Relaxed point defects in InBAs2 (I-42d)

Each is one defect in a periodic cell, named by the atoms that it adds and removes. Nearby atoms may have rearranged, and its site needn't be the most stable one. Unless it was free, the lattice is the bulk crystal's, which may come from another functional.

One In vacancy (As32B16In15), relaxed in r2SCAN+rVV10:
63
Lattice="-11.0849 0 0 0 -11.0849 0 5.5425 5.5425 10.2297" pbc="T T T"
B -2.745 -8.319 0.017
In -5.542 -5.542 0
In 0 -5.542 0.008
B -8.34 -2.766 0.017
As -9.36 -9.795 1.086
As -1.725 -1.289 1.086
As -3.738 -9.693 1.283
As -7.36 -6.959 1.285
As -1.809 -6.922 1.3
As -9.276 -4.163 1.3
As -3.725 -4.126 1.285
As -7.347 -1.392 1.283
In 0.03 -8.389 2.463
In -0.03 -2.696 2.463
B -8.368 0.014 2.486
B -2.717 -0.014 2.486
In -5.538 -8.316 2.574
B -8.321 -5.564 2.559
B -2.764 -5.521 2.559
In -5.547 -2.769 2.574
As -4.153 -6.488 3.837
As 1.368 -6.541 3.82
As -6.932 -4.597 3.837
As -1.368 -4.544 3.82
As -4.125 -0.965 3.825
As 1.379 -0.955 3.81
As -6.96 0.965 3.825
As -1.379 0.955 3.81
In -2.762 -8.312 5.095
B -5.542 -5.542 5.127
B 0 -5.542 5.115
In -8.322 -2.773 5.095
In -2.769 -2.78 5.135
B -5.542 0 5.115
B 0 0 5.103
In 2.769 2.78 5.135
As -6.497 -6.922 6.42
As -0.999 -6.911 6.409
As -4.588 -4.163 6.42
As 0.999 -4.174 6.409
As -6.507 -1.417 6.405
As -0.946 -1.389 6.392
As -4.578 1.417 6.405
As 0.946 1.389 6.392
B -5.556 -2.826 7.744
B 0.022 -2.779 7.671
In -2.773 -0.004 7.656
In 2.773 0.004 7.656
B -5.529 2.826 7.744
B -0.022 2.779 7.671
In -2.847 -5.573 7.766
In 2.847 -5.512 7.766
As -1.379 -3.734 8.93
As -4.15 -1.804 8.947
As 1.417 -1.818 8.945
As -1.417 1.818 8.945
As 4.15 1.804 8.947
As 1.379 3.734 8.93
As 4.253 -3.817 9.144
As -4.253 3.817 9.144
In 0 -5.542 10.222
B -2.776 -2.798 10.213
B 2.776 2.798 10.213
